Relaxed structures: Ama2 Sr2GeSe4(100) on F-43m GaN(110)

2 cells of Sr2GeSe4(100) on 6 of GaN(110), with [001] along [1-1-1]; the film is strained by +4.7% and +4.3% in the plane and −3.8% along its normal. The learned potential PET-MAD placed the film on the substrate, for up to three pairs of terminations. DFT then relaxed up to 6 Å on each side of the interface, with the rest of the substrate held and the rest of the film rigid, and the same atoms of each slab alone.

The interface (72 Ga, 8 Ge, 72 N, 32 Se and 16 Sr atoms), relaxed in r2SCAN+rVV10:
200
Lattice="6.359 4.4965 0 -6.359 8.993 0 0 0 51.2" pbc="T T F"
N 0.003 3.362 6.688
N 3.182 3.362 6.688
N -3.177 7.858 6.688
N 0.003 7.858 6.688
N 3.182 7.858 6.688
N 0.003 12.355 6.688
Ga -1.588 2.466 6.916
Ga 1.592 2.466 6.916
Ga -4.767 6.962 6.916
Ga -1.588 6.962 6.916
Ga 1.592 6.962 6.916
Ga -1.588 11.459 6.916
Ga 0.002 0.015 8.246
Ga -3.177 4.512 8.246
Ga 0.002 4.512 8.246
Ga 3.182 4.512 8.246
Ga -3.177 9.008 8.246
Ga 0.002 9.008 8.246
N -1.588 5.612 8.286
N 1.591 5.612 8.286
N 4.771 5.612 8.286
N -4.768 10.109 8.286
N -1.588 10.109 8.286
N 1.591 10.109 8.286
Ga -1.589 2.258 9.898
Ga 1.591 2.258 9.898
N 0.001 3.382 9.87
N 3.18 3.382 9.87
Ga -4.768 6.754 9.898
Ga -1.589 6.754 9.898
Ga 1.591 6.754 9.898
N -3.179 7.878 9.87
N 0.001 7.878 9.87
N 3.18 7.878 9.87
Ga -1.589 11.251 9.898
N 0.001 12.375 9.87
Ga 0 0 11.463
N 1.59 1.124 11.463
Ga -3.179 4.497 11.463
Ga 0 4.497 11.463
Ga 3.18 4.497 11.463
N -1.59 5.621 11.463
N 1.59 5.621 11.463
N 4.769 5.621 11.463
Ga -3.179 8.993 11.463
Ga 0 8.993 11.463
N -1.59 10.117 11.463
N 1.59 10.117 11.463
Ga -1.59 2.248 13.053
Ga 1.59 2.248 13.053
N 0 3.372 13.053
N 3.179 3.372 13.053
Ga -4.769 6.745 13.053
Ga -1.59 6.745 13.053
Ga 1.59 6.745 13.053
N -3.179 7.869 13.053
N 0 7.869 13.053
N 3.179 7.869 13.053
Ga -1.59 11.241 13.053
N 0 12.365 13.053
Ga 0 0 14.643
N 1.59 1.124 14.643
Ga -3.18 4.496 14.643
Ga 0 4.497 14.643
Ga 3.18 4.497 14.643
N -1.59 5.621 14.643
N 1.59 5.621 14.643
N 4.769 5.621 14.643
Ga -3.179 8.993 14.643
Ga 0 8.993 14.643
N -1.59 10.117 14.643
N 1.59 10.117 14.643
Ga -1.59 2.248 16.233
Ga 1.59 2.248 16.233
N 0 3.372 16.233
N 3.179 3.372 16.233
Ga -4.769 6.745 16.233
Ga -1.59 6.745 16.233
Ga 1.59 6.745 16.233
N -3.179 7.869 16.233
N 0 7.869 16.233
N 3.179 7.869 16.233
Ga -1.59 11.241 16.233
N 0 12.365 16.233
Ga 0 0 17.823
N 1.59 1.124 17.823
Ga -3.179 4.497 17.823
Ga 0 4.497 17.823
Ga 3.18 4.497 17.823
N -1.59 5.621 17.823
N 1.59 5.621 17.823
N 4.769 5.621 17.823
Ga -3.179 8.993 17.823
Ga 0 8.993 17.823
N -1.59 10.117 17.823
N 1.59 10.117 17.823
Ga 1.592 2.248 19.398
Ga -1.593 2.254 19.403
N 0 3.373 19.402
N 3.18 3.367 19.402
Ga -4.763 6.746 19.413
Ga -1.599 6.739 19.424
Ga 1.596 6.743 19.413
N -3.176 7.872 19.426
N -0.001 7.86 19.403
N 3.177 7.874 19.413
Ga -1.592 11.236 19.413
N 0 12.355 19.397
Ga 0.007 0.007 20.959
Ga -0.013 4.509 20.977
Ga 3.182 4.498 20.975
N -1.603 5.628 21.02
N 1.589 5.615 20.993
N 4.767 5.615 20.966
Ga -3.166 8.993 21.033
Ga -0.001 9.001 20.956
Ga 3.17 8.992 21.014
N -4.758 10.111 20.957
N -1.585 10.127 21.006
N 1.59 10.129 21.006
N -0.024 3.328 22.532
Ga 1.592 2.258 22.551
N 3.172 3.377 22.592
Ga 1.591 6.719 22.619
Ga 4.731 6.742 22.581
Ga -4.718 6.792 22.608
N 0 7.819 22.569
N 3.159 7.863 22.601
Ga -1.587 11.282 22.621
N 0.021 12.359 22.571
Ga -1.609 6.713 22.673
N -3.145 7.9 22.682
Ga 0.016 9.237 23.807
Ga -0.011 0.266 23.904
Ga -0.017 4.48 24.033
Ga 3.16 4.69 24.026
N 1.564 1.173 24.085
N 4.747 5.609 24.128
N 1.622 10.108 24.15
Ga -3.147 4.528 24.198
N -1.546 5.576 24.247
N 1.513 5.564 24.191
Ga -3.172 9.251 24.195
N -1.516 10.156 24.191
Se 2.928 7.451 26.093
Sr -0.071 6.652 26.2
Sr 1.112 11.045 26.354
Se -3.615 9.07 26.702
Se 0.249 3.65 26.86
Se 4.651 3.484 27.066
Ge -2.005 3.911 27.666
Se -2.534 6.173 27.867
Ge -2.055 10.304 28.022
Se -0.05 9.08 28.269
Sr 0.236 0.987 28.6
Se 4.048 7.132 29.643
Sr 2.492 4.465 29.696
Se -3.354 10.447 29.968
Sr 2.196 10.253 30.313
Se -0.236 5.505 30.778
Se -0.236 12.25 30.778
Se 1.304 1.896 32.677
Sr -1.6 3.296 32.678
Se 3.079 5.24 32.678
Ge 0.924 6.283 32.676
Se -3.28 7.489 32.678
Ge -5.435 8.531 32.676
Se 1.304 8.64 32.677
Sr -1.6 10.041 32.678
Se -0.235 5.503 34.574
Se -0.235 12.248 34.574
Sr 2.34 3.595 35.151
Sr -4.019 5.844 35.151
Se 3.277 7.282 35.728
Se -3.082 9.53 35.728
Se 0.392 3.179 37.629
Ge -1.963 3.606 37.63
Se 4.132 3.739 37.63
Se -2.227 5.987 37.63
Sr 0.744 6.718 37.626
Sr -5.615 8.966 37.626
Se 0.392 9.924 37.629
Ge -1.963 10.351 37.63
Se 3.272 7.282 39.528
Se -3.088 9.53 39.528
Sr 2.299 3.508 40.106
Sr -3.888 5.926 40.212
Se -0.114 12.097 40.57
Se -0.157 5.625 40.651
Sr -1.295 9.576 42.133
Sr -1.62 3.474 42.422
Se 3.301 5.25 42.401
Se 0.986 1.717 42.626
Ge 1.129 6.234 42.562
Ge -5.593 8.302 42.645
Se 1.546 8.543 42.758
Se -3.416 7.455 42.926
Se -0.711 11.833 44.249
Se 0.103 5.233 44.432
Sr 2.603 3.42 44.522

The strained slab of Ama2 Sr2GeSe4(100) alone (8 Ge, 32 Se and 16 Sr atoms), relaxed in r2SCAN+rVV10:
56
Lattice="6.359 4.4965 0 -6.359 8.993 0 0 0 32" pbc="T T F"
Sr -4.092 6.153 6.602
Se 3.151 7.706 6.722
Se -3.603 9.227 6.898
Se 4.056 3.651 8.227
Se 0.393 3.471 8.396
Se 0.137 9.722 8.538
Ge -2.22 10.308 8.515
Ge -1.932 3.859 8.591
Se -2.134 6.237 8.736
Sr 0.916 6.67 8.717
Sr 0.423 0.435 9.005
Se 3.422 7.343 10.505
Se -3.177 9.703 10.587
Sr 2.452 3.721 10.945
Sr -4.103 5.87 11.042
Se -0.235 5.525 11.625
Se -0.235 12.27 11.625
Se 1.304 1.916 13.524
Sr -1.599 3.316 13.525
Se 3.08 5.261 13.526
Ge 0.925 6.304 13.523
Se -3.279 7.509 13.526
Ge -5.434 8.552 13.523
Se 1.304 8.661 13.524
Sr -1.599 10.061 13.525
Se -0.235 5.523 15.421
Se -0.235 12.268 15.421
Sr 2.341 3.616 15.999
Sr -4.018 5.864 15.999
Se 3.278 7.302 16.575
Se -3.081 9.55 16.575
Se 0.392 3.199 18.477
Ge -1.962 3.626 18.477
Se 4.133 3.759 18.477
Se -2.226 6.007 18.477
Sr 0.745 6.738 18.473
Sr -5.614 8.987 18.473
Se 0.392 9.944 18.477
Ge -1.962 10.371 18.477
Se 3.272 7.303 20.375
Se -3.087 9.551 20.375
Sr 2.299 3.528 20.953
Sr -3.887 5.946 21.059
Se -0.114 12.117 21.418
Se -0.156 5.645 21.498
Sr -1.294 9.597 22.98
Se 3.301 5.271 23.248
Sr -1.619 3.495 23.269
Ge 1.13 6.254 23.41
Se 0.987 1.738 23.473
Ge -5.593 8.322 23.492
Se 1.547 8.564 23.605
Se -3.415 7.476 23.773
Se -0.71 11.853 25.097
Se 0.104 5.254 25.279
Sr 2.604 3.44 25.369
